Relaxed structures: Fm-3m CaF2(111) on I4/mmm CaO2(001)

5 cells of CaF2(111) on 6 of CaO2(001), with [1-21] along [100]; the film is strained by +2.4% and −1.5% in the plane and −0.3% along its normal. The learned potential PET-MAD placed the film on the substrate, for up to three pairs of terminations. DFT then relaxed up to 6 Å on each side of the interface, with the rest of the substrate held and the rest of the film rigid, and the same atoms of each slab alone.

The interface (66 Ca, 60 F and 72 O atoms), relaxed in r2SCAN+rVV10:
198
Lattice="-6.5462 0 0 -3.2731 -9.8194 0 0 0 50.4" pbc="T T F"
O -6.549 -6.555 6.528
O -3.276 -6.555 6.528
O -6.549 -3.282 6.528
O -3.276 -3.282 6.528
O -3.276 -0.009 6.528
O -0.003 -0.009 6.528
Ca -8.185 -8.19 7.35
Ca -4.912 -8.19 7.35
Ca -4.912 -4.917 7.35
Ca -1.639 -4.917 7.35
Ca -4.912 -1.644 7.35
Ca -1.639 -1.644 7.35
O -6.546 -6.552 8.037
O -3.273 -6.552 8.037
O -6.546 -3.279 8.037
O -3.273 -3.279 8.037
O -6.546 -0.006 8.037
O -3.273 -0.006 8.037
O -8.197 -8.178 9.89
O -4.924 -8.178 9.89
O -4.924 -4.905 9.89
O -1.651 -4.905 9.89
O -4.924 -1.632 9.89
O -1.651 -1.632 9.89
Ca -6.556 -6.545 10.651
Ca -3.283 -6.545 10.651
Ca -6.556 -3.272 10.651
Ca -3.283 -3.272 10.651
Ca -3.283 0.001 10.651
Ca -0.01 0.001 10.651
O -8.183 -8.183 11.387
O -4.91 -8.183 11.387
O -4.91 -4.91 11.387
O -1.637 -4.91 11.387
O -4.91 -1.637 11.387
O -1.637 -1.637 11.387
O -6.546 -6.546 13.201
O -3.273 -6.546 13.201
O -6.546 -3.273 13.201
O -3.273 -3.273 13.201
O -3.273 0 13.201
O 0 0 13.201
Ca -8.183 -8.183 13.952
Ca -4.91 -8.183 13.952
Ca -4.91 -4.91 13.952
Ca -1.637 -4.91 13.952
Ca -4.91 -1.637 13.952
Ca -1.637 -1.637 13.952
O -6.546 -6.546 14.704
O -3.273 -6.546 14.704
O -6.546 -3.273 14.704
O -3.273 -3.273 14.704
O -3.273 0 14.704
O 0 0 14.704
O -8.183 -8.183 16.518
O -4.91 -8.183 16.518
O -4.91 -4.91 16.518
O -1.637 -4.91 16.518
O -4.91 -1.637 16.518
O -1.637 -1.637 16.518
Ca -6.546 -6.546 17.269
Ca -3.273 -6.546 17.269
Ca -6.546 -3.273 17.269
Ca -3.273 -3.273 17.269
Ca -3.273 0 17.269
Ca 0 0 17.269
O -8.183 -8.183 18.021
O -4.91 -8.183 18.021
O -4.91 -4.91 18.021
O -1.637 -4.91 18.021
O -4.91 -1.637 18.021
O -1.637 -1.637 18.021
O -6.546 -6.546 19.834
O -3.273 -6.546 19.834
O -6.546 -3.273 19.834
O -3.273 -3.273 19.834
O -3.273 0 19.834
O 0 0 19.834
Ca -8.196 -8.223 20.548
Ca -1.647 -4.94 20.545
Ca -1.642 -1.663 20.513
Ca -4.918 -8.207 20.613
Ca -4.871 -4.942 20.636
Ca -4.868 -1.682 20.662
O -6.604 -6.603 21.318
O -3.264 -6.62 21.325
O -6.548 -3.348 21.322
O -3.215 -3.315 21.326
O -6.534 -0.096 21.317
O -3.245 -0.031 21.332
O -4.699 -7.952 23.108
O -4.935 -4.743 23.124
O -1.756 -4.917 23.243
O -5.007 -1.57 23.158
O -1.842 -1.611 23.241
O -8.074 -8.178 23.31
Ca -6.455 -6.476 23.644
Ca -6.592 -3.242 23.725
Ca -0.122 -0.003 23.665
Ca -3.272 -3.318 24.078
Ca -3.392 -0.041 24.134
Ca -3.18 -6.606 24.163
O -5.079 -8.222 24.533
O -4.86 -5.001 24.599
O -4.918 -1.784 24.639
O -8.439 -8.445 24.742
O -7.982 -4.986 24.711
O -1.523 -1.638 24.711
F -3.174 -3.291 26.438
F -6.411 -9.344 26.453
F -3.213 -6.955 26.464
F -6.363 -5.255 26.777
F -6.37 -1.3 26.781
Ca -8.562 -9.187 27.282
Ca -5.306 -7.184 27.325
Ca -2.005 -5.198 27.322
Ca -1.999 -1.342 27.299
Ca -5.295 -3.276 27.376
F -4.222 -9.081 28.045
F -7.524 -7.275 28.043
F -7.547 -3.274 28.109
F -4.152 -1.344 28.125
F -4.163 -5.183 28.161
F -8.543 -9.181 29.618
F -5.281 -7.188 29.63
F -1.959 -1.283 29.645
F -1.958 -5.258 29.659
F -5.282 -3.261 29.669
Ca -4.176 -9.162 30.409
Ca -7.457 -7.206 30.414
Ca -4.172 -5.235 30.437
Ca -7.453 -3.268 30.435
Ca -4.17 -1.301 30.425
F -6.37 -9.157 31.194
F -3.1 -7.209 31.193
F -6.361 -5.241 31.209
F -3.092 -3.269 31.194
F -6.362 -1.299 31.209
F -4.139 -9.163 32.761
F -7.412 -7.2 32.761
F -4.139 -5.236 32.761
F -7.412 -3.272 32.761
F -4.139 -1.308 32.761
Ca -6.334 -9.164 33.54
Ca -3.061 -7.2 33.54
Ca -6.334 -5.236 33.54
Ca -3.061 -3.272 33.54
Ca -6.334 -1.308 33.54
F -8.529 -9.164 34.32
F -5.256 -7.2 34.32
F -1.983 -5.236 34.32
F -5.256 -3.272 34.32
F -1.983 -1.309 34.32
F -6.321 -9.163 35.885
F -3.048 -7.2 35.885
F -6.321 -5.236 35.885
F -3.048 -3.272 35.885
F -6.321 -1.308 35.885
Ca -8.516 -9.164 36.664
Ca -5.243 -7.2 36.664
Ca -1.97 -5.236 36.664
Ca -5.243 -3.272 36.664
Ca -1.97 -1.308 36.664
F -4.165 -9.164 37.445
F -7.438 -7.2 37.445
F -4.165 -5.236 37.445
F -7.438 -3.272 37.445
F -4.165 -1.309 37.445
F -8.479 -9.165 39.013
F -5.206 -7.201 39.013
F -1.933 -5.237 39.013
F -5.206 -3.273 39.013
F -1.933 -1.31 39.013
Ca -4.126 -9.165 39.796
Ca -7.399 -7.201 39.796
Ca -4.126 -5.237 39.796
Ca -7.399 -3.273 39.796
Ca -4.126 -1.309 39.796
F -6.314 -9.165 40.575
F -3.04 -7.201 40.575
F -6.314 -5.237 40.575
F -3.04 -3.273 40.575
F -6.314 -1.31 40.575
F -4.08 -9.162 42.118
F -7.354 -7.198 42.118
F -4.08 -5.234 42.118
F -7.354 -3.27 42.118
F -4.08 -1.307 42.118
Ca -6.274 -9.164 42.902
Ca -3.001 -7.2 42.902
Ca -6.274 -5.237 42.902
Ca -3.001 -3.273 42.902
Ca -6.274 -1.309 42.902
F -8.451 -9.16 43.707
F -5.178 -7.196 43.707
F -1.905 -5.232 43.707
F -5.178 -3.268 43.707
F -1.905 -1.305 43.707

The strained slab of Fm-3m CaF2(111) alone (30 Ca and 60 F atoms), relaxed in r2SCAN+rVV10:
90
Lattice="-6.5462 0 0 -3.2731 -9.8194 0 0 0 30.24" pbc="T T F"
F -6.396 -9.197 6.541
F -3.123 -7.232 6.54
F -6.396 -5.268 6.541
F -3.123 -3.305 6.54
F -6.396 -1.34 6.541
Ca -8.574 -9.197 7.33
Ca -5.301 -7.234 7.33
Ca -2.028 -5.269 7.33
Ca -5.301 -3.306 7.33
Ca -2.028 -1.342 7.33
F -4.22 -9.196 8.113
F -7.493 -7.232 8.112
F -4.22 -5.269 8.113
F -7.493 -3.305 8.113
F -4.219 -1.341 8.113
F -8.539 -9.196 9.652
F -5.266 -7.232 9.653
F -1.993 -5.268 9.653
F -5.266 -3.304 9.653
F -1.993 -1.34 9.653
Ca -4.183 -9.195 10.438
Ca -7.456 -7.231 10.437
Ca -4.183 -5.267 10.438
Ca -7.456 -3.303 10.438
Ca -4.183 -1.339 10.437
F -6.372 -9.195 11.213
F -3.099 -7.231 11.213
F -6.372 -5.267 11.214
F -3.099 -3.304 11.213
F -6.372 -1.339 11.214
F -4.143 -9.194 12.778
F -7.417 -7.23 12.778
F -4.143 -5.266 12.778
F -7.417 -3.302 12.778
F -4.143 -1.338 12.778
Ca -6.338 -9.194 13.558
Ca -3.065 -7.231 13.558
Ca -6.338 -5.267 13.558
Ca -3.065 -3.303 13.558
Ca -6.338 -1.339 13.558
F -8.533 -9.195 14.338
F -5.26 -7.231 14.338
F -1.987 -5.267 14.338
F -5.26 -3.303 14.338
F -1.987 -1.339 14.338
F -6.325 -9.194 15.903
F -3.052 -7.23 15.903
F -6.325 -5.266 15.903
F -3.052 -3.302 15.903
F -6.325 -1.338 15.903
Ca -8.52 -9.194 16.682
Ca -5.247 -7.231 16.682
Ca -1.974 -5.267 16.682
Ca -5.247 -3.303 16.682
Ca -1.974 -1.339 16.682
F -4.169 -9.195 17.462
F -7.442 -7.231 17.462
F -4.169 -5.267 17.462
F -7.442 -3.303 17.462
F -4.169 -1.339 17.462
F -8.484 -9.196 19.031
F -5.21 -7.232 19.031
F -1.937 -5.268 19.031
F -5.21 -3.304 19.031
F -1.937 -1.34 19.031
Ca -4.13 -9.195 19.814
Ca -7.403 -7.231 19.814
Ca -4.13 -5.267 19.814
Ca -7.403 -3.303 19.814
Ca -4.13 -1.339 19.814
F -6.317 -9.195 20.593
F -3.044 -7.232 20.593
F -6.317 -5.268 20.593
F -3.044 -3.304 20.593
F -6.317 -1.34 20.593
F -4.084 -9.193 22.136
F -7.357 -7.229 22.136
F -4.084 -5.265 22.136
F -7.357 -3.301 22.136
F -4.084 -1.337 22.136
Ca -6.278 -9.195 22.92
Ca -3.005 -7.231 22.92
Ca -6.278 -5.267 22.92
Ca -3.005 -3.303 22.92
Ca -6.278 -1.339 22.92
F -8.455 -9.191 23.725
F -5.182 -7.227 23.725
F -1.909 -5.263 23.725
F -5.182 -3.299 23.725
F -1.909 -1.335 23.725
